Relaxed surfaces of GaAl7Ag4Na4O16 (P1)

Miller indices refer to the conventional cell with roughly a = 10.7 Å, b = 5.5 Å, c = 8.8 Å, alpha = 90.0°, beta = 127.4°, gamma = 90.0°. A slab's termination, or an adsorbate's site, needn't be the most stable one. Unless it was free, the lattice is the bulk crystal's, which may come from another functional.

A (011) slab (12 Ag, 21 Al, 3 Ga, 12 Na and 48 O atoms), relaxed in r2SCAN with the first 34 atoms held:
96
Lattice="10.3523 0 0 4.99 9.0768 0 0 0 27.7208" pbc="T T F"
Na 6.311 0.627 11.711
Na 3.665 5.129 11.71
O 12.822 7.115 12.109
O 5.173 2.669 12.176
Al 6.49 3.846 12.25
Ga 14.167 8.366 12.236
O 8.416 0.935 12.533
O 5.794 5.436 12.558
O 3.096 0.788 12.831
Al 11.34 3.669 12.758
O 10.727 5.322 12.836
Al 8.68 8.204 12.761
O 2.683 3.621 13.227
O 10.379 8.164 13.227
Al 3.859 2.306 13.293
Al 11.528 6.827 13.268
O 7.673 3.491 13.496
O 5.045 8.037 13.546
Al 8.725 2.113 13.799
Al 6.075 6.633 13.809
O 10.401 2.665 13.859
O 7.745 7.208 13.87
Na 1.293 0.704 14.328
Na 8.933 5.217 14.308
Ag 6.23 0.516 14.92
Ag 3.572 5.039 14.927
O 12.146 6.667 14.915
O 4.381 2.127 14.972
O 8.334 1.407 15.374
Ag 6.175 3.539 15.418
O 5.683 5.926 15.384
Ag 13.873 8.114 15.44
Na 11.103 3.399 16.01
Na 8.387 7.975 16.011
Na 6.77 6.868 7.379
O 8.124 4.564 7.898
O 5.579 8.741 7.881
O 11.491 2.771 8.176
O 8.873 7.271 8.203
Ga 1.541 1.083 8.368
Al 9.312 5.639 8.389
O 13.637 7.067 8.444
O 6.033 2.551 8.469
O 5.615 5.352 8.669
O 8.388 0.791 8.791
Al 6.728 1.049 8.755
Al 3.946 5.555 8.756
Al 6.802 4.056 8.891
Al 14.494 8.532 8.874
O 3.099 0.78 9.188
O 10.757 5.311 9.193
Al 11.694 3.869 9.5
Al 9.052 8.435 9.491
O 3.033 4.417 9.618
O 10.733 9.001 9.579
Na 4.264 2.497 10.006
Na 11.897 7.053 10.001
Ag 9.118 2.261 10.634
O 7.241 3.918 10.613
O 4.683 8.377 10.565
Ag 6.479 6.817 10.745
O 11.259 3.147 11.046
O 8.641 7.69 11.038
Ag 1.412 0.771 11.238
Ag 9.04 5.257 11.269
O 9.915 5.412 16.426
O 2.295 0.912 16.457
Al 3.593 2.118 16.579
Ga 11.284 6.643 16.588
O 2.927 3.732 16.827
O 10.518 8.299 16.796
Al 8.5 1.956 17.071
O 7.846 3.606 17.114
Al 5.733 6.45 17.055
O 5.141 8.109 17.138
O 10.195 1.877 17.423
O 7.427 6.453 17.466
Al 0.957 0.549 17.578
Al 8.584 5.137 17.576
O 4.836 1.789 17.747
O 12.612 6.357 17.78
Al 5.892 0.419 18.058
O 7.551 0.912 18.063
Al 3.199 4.909 18.134
O 4.9 5.425 18.214
Na 6.081 3.433 18.652
Na 13.661 8.146 18.687
O 1.457 0.272 19.277
O 8.958 5.118 19.315
Ag 3.517 0.156 19.618
Ag 10.946 4.549 19.606
Na 6.803 6.896 19.633
Ag 9.878 6.968 19.635
Ag 1.994 2.295 19.66
O 2.656 4.246 19.686
O 10.562 8.897 19.7

A (011) slab (12 Ag, 21 Al, 3 Ga, 12 Na and 48 O atoms), relaxed in r2SCAN with the first 32 atoms held:
96
Lattice="10.3523 0 0 4.99 9.0768 0 0 0 27.1499" pbc="T T F"
Na 6.311 0.627 11.711
Na 3.665 5.129 11.71
O 12.822 7.115 12.109
O 5.173 2.669 12.176
Al 6.49 3.846 12.25
Ga 14.167 8.366 12.236
O 8.416 0.935 12.533
O 5.794 5.436 12.558
O 3.096 0.788 12.831
Al 11.34 3.669 12.758
O 10.727 5.322 12.836
Al 8.68 8.204 12.761
O 2.683 3.621 13.227
O 10.379 8.164 13.227
Al 3.859 2.306 13.293
Al 11.528 6.827 13.268
O 7.673 3.491 13.496
O 5.045 8.037 13.546
Al 8.725 2.113 13.799
Al 6.075 6.633 13.809
O 10.401 2.665 13.859
O 7.745 7.208 13.87
Na 1.293 0.704 14.328
Na 8.933 5.217 14.308
Ag 6.23 0.516 14.92
Ag 3.572 5.039 14.927
O 12.146 6.667 14.915
O 4.381 2.127 14.972
O 8.334 1.407 15.374
Ag 6.175 3.539 15.418
O 5.683 5.926 15.384
Ag 13.873 8.114 15.44
Na 9.534 2.313 7.352
Na 6.742 7.054 7.382
O 5.566 8.893 7.809
O 8.393 4.219 8.006
O 13.812 6.934 8.091
O 11.562 2.723 8.219
O 8.803 7.101 8.261
O 8.324 0.666 8.359
O 6.088 2.485 8.54
Al 9.381 5.527 8.464
O 5.815 5.296 8.568
Al 6.693 0.926 8.693
Al 4.136 5.506 8.662
Al 14.467 8.449 8.683
Ga 1.569 1.018 8.752
Al 6.912 3.968 8.933
O 3.337 0.723 8.956
O 10.927 5.355 9.094
Al 11.823 3.908 9.465
Al 9.106 8.34 9.472
O 3.178 4.431 9.571
O 10.817 8.837 9.574
Na 12.156 7.02 9.938
Na 4.277 2.453 10.002
O 14.696 8.127 10.418
Ag 9.278 2.12 10.672
O 7.327 3.891 10.652
Ag 6.385 7.077 10.792
O 11.318 3.279 11.026
O 8.632 7.666 11.041
Ag 1.425 0.849 11.273
Ag 9.063 5.258 11.277
Na 11.115 3.4 16.113
Na 8.396 7.975 16.11
O 9.942 5.36 16.418
O 2.291 0.917 16.466
Al 3.599 2.112 16.576
Ga 11.278 6.628 16.575
O 2.894 3.705 16.835
O 10.512 8.282 16.8
Al 8.456 1.913 17.088
O 7.81 3.559 17.136
Al 5.803 6.446 17.093
O 5.172 8.102 17.124
O 10.155 1.871 17.416
O 7.503 6.42 17.424
Al 8.592 5.077 17.545
Al 0.926 0.56 17.551
O 4.833 1.787 17.762
O 12.567 6.334 17.816
Al 5.86 0.396 18.069
O 7.536 0.836 18.092
Al 3.221 4.914 18.084
O 4.892 5.368 18.104
Na 6.068 3.505 18.713
Na 13.763 8.087 18.72
O 1.374 0.461 19.28
O 9.079 4.991 19.264
Ag 3.342 0.045 19.563
Ag 2.066 2.357 19.602
Ag 11.047 4.596 19.558
Ag 9.739 6.897 19.579
O 2.716 4.279 19.685
O 10.357 8.829 19.669

A (100) slab (8 Ag, 14 Al, 2 Ga, 8 Na and 32 O atoms), relaxed in r2SCAN with the first 31 atoms held:
64
Lattice="5.4752 0 0 0.0486 8.7623 0 0 0 30.711" pbc="T T F"
Na 1.771 0.535 11.643
O 3.94 1.289 12.145
O 1.592 5.699 12.133
Na 1.014 3.558 12.688
Ag 4.418 7.821 12.819
O 1.247 8.141 13.523
O 4.345 3.779 13.554
Al 3.782 2.119 13.693
Al 1.705 6.456 13.718
O 2.091 2.149 14.186
O 3.373 6.358 14.301
Ga 1.081 0.725 14.768
Al 4.479 5.058 14.762
O 4.797 1.292 14.879
O 0.686 5.572 14.857
Ag 3.881 8.18 15.832
Na 1.769 3.729 15.899
O 3.96 4.469 16.338
O 1.558 0.064 16.403
Na 1.011 6.69 16.92
Ag 4.374 2.233 17.058
O 1.205 2.554 17.809
O 4.324 6.939 17.793
Al 3.801 5.261 17.907
Al 1.659 0.867 17.967
O 2.11 5.204 18.399
O 3.329 0.771 18.549
Al 1.095 3.874 18.971
O 4.898 4.459 19.036
Al 4.477 8.224 18.994
O 0.686 8.728 19.09
Na 1.938 5.76 7.482
Ag 3.69 2.113 7.616
O 1.577 2.55 7.904
O 3.959 6.71 7.943
Na 1.005 0.456 8.581
Ag 4.332 4.727 8.755
O 4.309 0.568 9.327
O 1.201 4.959 9.448
Al 3.826 7.624 9.421
Al 1.664 3.265 9.495
O 2.134 7.651 9.987
O 3.361 3.16 10.113
Al 4.461 1.839 10.555
O 0.67 2.341 10.645
Al 1.116 6.321 10.554
O 4.923 6.919 10.657
Ag 3.864 5.067 11.599
Ag 3.79 2.642 19.912
Na 1.783 6.875 20.035
O 1.579 3.308 20.554
O 3.975 7.592 20.57
Na 0.934 1.205 21.178
Ag 4.248 5.326 21.216
O 4.101 1.303 21.947
O 1.106 5.668 21.972
Al 3.656 8.382 22.127
Al 1.612 4.003 22.186
O 1.942 8.38 22.424
Al 4.408 2.744 22.807
O 3.24 3.967 22.819
Ga 0.737 7.168 22.861
O 0.547 3.031 23.135
O 4.593 7.581 23.363

A (10-1) slab (8 Ag, 14 Al, 2 Ga, 8 Na and 32 O atoms), relaxed in r2SCAN with the first 31 atoms held:
64
Lattice="5.4752 0 0 -0.0363 8.7632 0 0 0 30.8842" pbc="T T F"
Na 1.721 1.969 11.67
O 1.156 4.129 12.271
O 4.26 8.464 12.27
Na 0.929 7.694 12.721
Ag 4.325 3.496 12.787
O 2.043 0.759 13.662
Al 3.734 0.293 13.827
Al 1.611 4.747 13.849
O 3.28 5.333 13.781
O 4.749 1.662 14.293
O 0.589 6.076 14.405
Ga 1.032 1.712 14.87
Al 4.38 6.122 14.916
O 1.51 3.466 15.053
O 3.855 7.798 15.052
Ag 3.784 3.096 15.831
Na 1.686 7.524 15.915
O 1.15 0.887 16.507
O 4.227 5.324 16.483
Ag 4.321 0.299 17.009
Na 0.914 4.553 16.963
O 3.276 2.128 18.006
O 2.013 6.385 17.983
Al 1.608 1.541 18.073
Al 3.704 5.896 18.064
O 4.801 7.203 18.523
O 0.588 2.879 18.608
Al 4.382 2.93 19.128
Al 0.997 7.302 19.102
O 1.495 0.226 19.238
O 3.863 4.607 19.258
Na 2.211 5.152 7.625
Ag 3.56 1.02 7.876
O 4.105 3.043 7.948
O 1.345 7.156 8.009
Ag 4.725 7.11 8.398
Na 0.748 2.288 8.617
Al 3.71 3.5 9.607
O 2.005 3.962 9.586
Al 1.642 7.81 9.604
O 3.339 8.364 9.596
O 0.663 0.431 10.122
O 4.803 4.812 10.071
Al 4.469 0.489 10.72
Al 0.988 4.897 10.691
O 3.937 2.165 10.763
O 1.49 6.57 10.839
Ag 3.783 6.2 11.606
Na 1.686 4.43 19.975
Ag 3.763 8.697 19.957
O 4.208 2.134 20.695
O 1.118 6.529 20.686
Na 0.998 1.424 21.189
Ag 4.188 5.997 21.226
O 1.967 3.316 21.986
O 3.145 7.798 22.202
Al 3.646 2.825 22.26
Al 1.491 7.202 22.3
O 4.645 4.198 22.625
O 0.413 8.527 22.614
Al 4.305 0.081 22.945
Ga 0.901 4.419 22.914
O 3.783 1.585 23.442
O 1.439 5.961 23.508

A (010) slab (8 Ag, 14 Al, 2 Ga, 8 Na and 32 O atoms), relaxed in r2SCAN with the first 32 atoms held:
64
Lattice="8.7624 0 0 -2.4212 8.4221 0 0 0 24.5309" pbc="T T F"
O 2.416 0.99 10.097
O 5.582 5.165 10.095
Al 6.653 1.6 10.528
Al 1.089 5.808 10.541
Ag 3.714 3.686 10.608
Ag -1.83 7.883 10.599
O 7.482 3.148 10.686
O 1.881 7.377 10.7
O 4.99 1.741 11.081
Ag 0.948 2.476 11.13
O -0.591 5.923 11.054
Ag 4.114 6.658 11.128
Al 3.71 0.532 11.211
Al 6.885 4.723 11.204
O 7.474 0.417 11.551
O 1.886 4.682 11.646
O 3.187 0.442 12.891
O 6.372 4.631 12.885
Na 5.199 2.612 13.224
Na -0.354 6.802 13.216
Ga 8.032 0.532 13.312
Al 2.461 4.751 13.32
O 0.615 1.778 13.434
O 3.78 5.914 13.435
O 3.054 3.168 13.789
O 6.269 7.32 13.798
Al 2.297 1.584 13.902
Al 5.465 5.757 13.899
Na -0.545 3.659 13.995
Na 2.602 7.825 13.988
O 6.602 1.117 14.314
O 1.126 5.326 14.326
Na 5.252 2.47 7.391
Na -0.238 6.787 7.405
O 3.374 0.278 7.491
O 6.462 4.374 7.482
O 0.732 1.704 7.94
O 3.887 5.878 7.965
O 3.153 3.06 8.223
O 6.406 7.171 8.184
Ga 8.321 0.438 8.294
Al 2.452 1.422 8.337
Al 2.733 4.694 8.292
Al 5.608 5.567 8.324
Na -0.509 3.576 8.412
Na 2.682 7.782 8.435
O 6.71 1.021 8.842
O 1.205 5.248 8.853
O 5.64 5.064 15.532
O 2.274 1.122 15.632
Al 1.175 5.856 16.02
Al 6.732 1.457 16.063
O 1.732 7.513 16.067
Al 3.769 0.695 16.315
O 7.584 3.032 16.282
Al 7.055 4.655 16.355
Ag -1.937 7.656 16.454
O 5.034 1.8 16.559
Ag 1.138 2.913 16.643
Ag 3.838 3.658 16.57
O -0.513 5.836 16.59
O 7.409 0.167 16.98
O 2.294 5.001 17.041
Ag 3.931 6.683 17.061
